Relaxed structures from a DFT study of gaseous Ru(allyl)Cl(CO)2; name: (allyl)dicarbonylchlororuthenium

They can include metastable forms and fragments. An ion may have rearranged or come apart. Learned potentials proposed many of the starting structures.

The neutral form of Ru(allyl)Cl(CO)2 (5 C, 1 Cl, 5 H, 2 O and 1 Ru atoms, singlet), relaxed in ωB97X-D3(BJ):
14
pbc="F F F"
Ru -0.804 0.258 -0.321
C 0.967 -1.024 -1.17
C 1.369 0.079 -0.436
C 0.9 0.289 0.916
H 0.785 -1.995 -0.7
H 1.119 -1.025 -2.253
H 1.768 0.94 -0.981
H 0.95 -0.541 1.63
H 1.128 1.26 1.365
Cl -0.604 1.966 -1.893
C -2.003 1.328 0.704
O -2.644 1.985 1.377
C -1.305 -1.285 0.604
O -1.625 -2.235 1.157

The cation of Ru(allyl)Cl(CO)2 (5 C, 1 Cl, 5 H, 2 O and 1 Ru atoms, charge +1, doublet), relaxed in ωB97X-D3(BJ):
14
pbc="F F F"
Ru -0.642 0.249 0.536
C -0.624 -1.405 -0.903
C 0.621 -0.74 -1.017
C 0.616 0.647 -1.258
H -0.667 -2.436 -0.54
H -1.473 -1.083 -1.523
H 1.537 -1.23 -0.669
H -0.158 1.08 -1.908
H 1.55 1.211 -1.195
Cl -2.485 -0.178 1.68
C 0.492 -0.472 1.79
O 1.17 -0.934 2.57
C -0.123 2.125 1.074
O 0.186 3.166 1.363

The anion of Ru(allyl)Cl(CO)2 (5 C, 1 Cl, 5 H, 2 O and 1 Ru atoms, charge -1, doublet), relaxed in ωB97X-D3(BJ):
14
pbc="F F F"
Ru 0.192 -0.842 0.049
C -0.018 0.769 1.575
C -0.419 1.257 0.299
C 0.436 1.238 -0.822
H 1.017 0.9 1.908
H -0.773 0.732 2.367
H -1.487 1.435 0.123
H 0.028 1.495 -1.803
H 1.516 1.352 -0.693
Cl 2.59 -0.915 0.639
C 0.511 -1.904 -1.467
O 0.69 -2.516 -2.431
C -1.577 -1.359 0.122
O -2.707 -1.641 0.134
